Relaxed structures from a DFT study of these cases:
- the sublimation Sn3(Me)6S3(s) → Sn3(Me)6S3(g); molecular crystal, 4 formula units per primitive cell
- the sublimation 1/3 Sn3(Me)6S3(s) → SnC2H6S(g); molecular crystal, 4 formula units per primitive cell
- solid Sn3(Me)6S3; molecular crystal, 4 formula units per primitive cell
- gaseous Sn3(Me)6S3; 4 formula units per primitive cell
- gaseous SnC2H6S, the monomer of Sn3(Me)6S3; 4 formula units per primitive cell

They can include metastable forms, forms that only their symmetry keeps from distorting, and reference structures, such as a clean host or a free molecule. Many lattices were held, and may come from another functional.

The crystal (SnC2H6S), relaxed in rev-vdW-DF2 with the lattice free:
{"group": "P4_32_12", "cell": {"a": 9.488, "c": 16.818}, "sites": [["C", "8b", 0.0559, 0.5662, 0.9087], ["C", "8b", 0.0559, 0.1612, 0.828], ["C", "8b", 0.1101, 0.192, 0.6026], ["H", "8b", 0.0143, 0.2475, 0.6218], ["H", "8b", 0.0176, 0.059, 0.8064], ["H", "8b", 0.0209, 0.7911, 0.3687], ["H", "8b", 0.0267, 0.3671, 0.3826], ["H", "8b", 0.0338, 0.4543, 0.8976], ["H", "8b", 0.0636, 0.5847, 0.9731], ["H", "8b", 0.0799, 0.2318, 0.7782], ["H", "8b", 0.1241, 0.148, 0.349], ["H", "8b", 0.192, 0.2691, 0.5868], ["S", "4a", 0.2044, 0.7956, 0.75], ["S", "8b", 0.0974, 0.8136, 0.5285], ["Sn", "4a", 0.0628, 0.0628, 0.5], ["Sn", "8b", 0.1204, 0.2449, 0.1042]]}
